Relaxed structures: Im-3m Nb(110) on F-43m InSb(110)

4 cells of Nb(110) on 1 of InSb(110), with [1-10] along [1-10]; the film is strained by −0.9% and −0.9% in the plane and +1.6% along its normal. The learned potential PET-MAD placed the film on the substrate, for up to three pairs of terminations. DFT then relaxed up to 6 Å on each side of the interface, with the rest of the substrate held and the rest of the film rigid, and the same atoms of each slab alone.

The interface (In10Nb20Sb10), relaxed in r2SCAN+rVV10:
40
Lattice="4.6157 0 0 0 6.5275 0 0 0 46.08" pbc="T T F"
Sb 0 5.098 6.647
In 2.305 3.734 7.464
In 0.006 6.472 9.148
Sb 2.314 1.583 9.242
In 2.308 3.264 11.517
Sb 0 4.896 11.517
In 0 0 13.824
Sb 2.308 1.632 13.824
In 2.308 3.264 16.132
Sb 0 4.896 16.132
In 0 0 18.44
Sb 2.308 1.632 18.44
In 2.308 3.264 20.748
Sb 0 4.896 20.748
In 0 0 23.056
Sb 2.308 1.632 23.056
Sb 4.614 4.896 25.349
In 2.307 3.264 25.36
Sb 2.306 1.823 27.82
In 4.614 6.212 27.807
Nb 4.613 1.753 29.962
Nb 2.305 3.421 30.126
Nb 2.305 6.526 30.061
Nb 4.612 4.927 30.327
Nb 4.613 0.088 32.431
Nb 2.305 1.68 32.386
Nb 4.613 3.28 32.473
Nb 2.305 4.965 32.504
Nb 2.305 0.048 34.78
Nb 4.613 1.68 34.78
Nb 2.305 3.312 34.78
Nb 4.613 4.944 34.78
Nb 4.612 0.047 37.155
Nb 2.305 1.679 37.155
Nb 4.612 3.311 37.155
Nb 2.305 4.942 37.155
Nb 2.304 0.043 39.408
Nb 4.612 1.675 39.408
Nb 2.304 3.307 39.408
Nb 4.612 4.939 39.408

The strained slab of Im-3m Nb(110) alone (Nb20), relaxed in r2SCAN+rVV10:
20
Lattice="4.6157 0 0 0 6.5275 0 0 0 22.4" pbc="T T F"
Nb 2.305 0.057 6.604
Nb 4.613 1.689 6.604
Nb 2.305 3.321 6.604
Nb 4.613 4.953 6.604
Nb 4.613 0.058 8.855
Nb 2.305 1.69 8.855
Nb 4.613 3.322 8.855
Nb 2.305 4.954 8.855
Nb 2.305 0.059 11.197
Nb 4.613 1.691 11.197
Nb 2.305 3.323 11.197
Nb 4.613 4.955 11.197
Nb 4.613 0.058 13.572
Nb 2.305 1.69 13.572
Nb 4.613 3.322 13.572
Nb 2.305 4.954 13.572
Nb 2.304 0.054 15.826
Nb 4.612 1.686 15.826
Nb 2.304 3.318 15.826
Nb 4.612 4.95 15.826
